Relaxed surfaces of Hf2C (R-3m)

Miller indices refer to the conventional cell with roughly a = 3.3 Å, c = 15.9 Å. A slab's termination, or an adsorbate's site, needn't be the most stable one. Unless it was free, the lattice is the bulk crystal's, which may come from another functional.

A (0001) slab (2 C and 4 Hf atoms), relaxed in r2SCAN:
6
Lattice="3.2866 0 0 -1.6433 2.8463 0 0 0 22.7185" pbc="T T F"
Hf 0 0 7.511
C 0 1.898 8.715
Hf 1.643 0.949 9.992
Hf 0 1.898 12.726
C 1.643 0.949 14.003
Hf 0 0 15.208

A (0001) slab with H added as an adsorbate (8 C, 1 H and 16 Hf atoms), relaxed in r2SCAN with the first 12 atoms held:
25
Lattice="6.5732 0 0 -3.2866 5.6925 0 0 0 22.7185" pbc="T T F"
Hf 0 0 6.261
Hf 3.287 0 6.261
Hf -1.643 2.846 6.261
Hf 1.643 2.846 6.261
C 0 1.898 7.465
C 3.287 1.898 7.465
C -1.643 4.744 7.465
C 1.643 4.744 7.465
Hf 1.643 0.949 8.742
Hf 4.93 0.949 8.742
Hf 0 3.795 8.742
Hf 3.287 3.795 8.742
Hf 0.001 1.898 11.479
Hf 3.296 1.898 11.479
Hf -1.638 4.747 11.468
Hf 1.648 4.752 11.479
C 4.935 0.952 12.746
C 1.649 0.952 12.752
C 0.006 3.798 12.752
C 3.292 3.798 12.752
Hf 1.649 2.85 13.944
Hf -1.638 2.858 13.958
Hf -3.274 5.691 13.958
Hf -0.003 5.691 13.958
H -1.639 4.746 14.927

A (0001) slab with H added as an adsorbate (8 C, 1 H and 16 Hf atoms), relaxed in r2SCAN with the first 12 atoms held:
25
Lattice="6.5732 0 0 -3.2866 5.6925 0 0 0 22.7185" pbc="T T F"
Hf 0 0 6.261
Hf 3.287 0 6.261
Hf -1.643 2.846 6.261
Hf 1.643 2.846 6.261
C 0 1.898 7.465
C 3.287 1.898 7.465
C -1.643 4.744 7.465
C 1.643 4.744 7.465
Hf 1.643 0.949 8.742
Hf 4.93 0.949 8.742
Hf 0 3.795 8.742
Hf 3.287 3.795 8.742
Hf 0.017 1.903 11.481
Hf 3.269 1.903 11.481
Hf -1.643 4.739 11.497
Hf 1.643 4.719 11.481
C 4.93 0.944 12.648
C 1.643 0.932 12.77
C -0.011 3.797 12.771
C 3.297 3.797 12.771
Hf 3.331 0.021 13.969
Hf 6.528 0.021 13.969
Hf 1.643 2.842 13.955
Hf 4.93 2.79 13.969
H 4.93 0.944 15.125
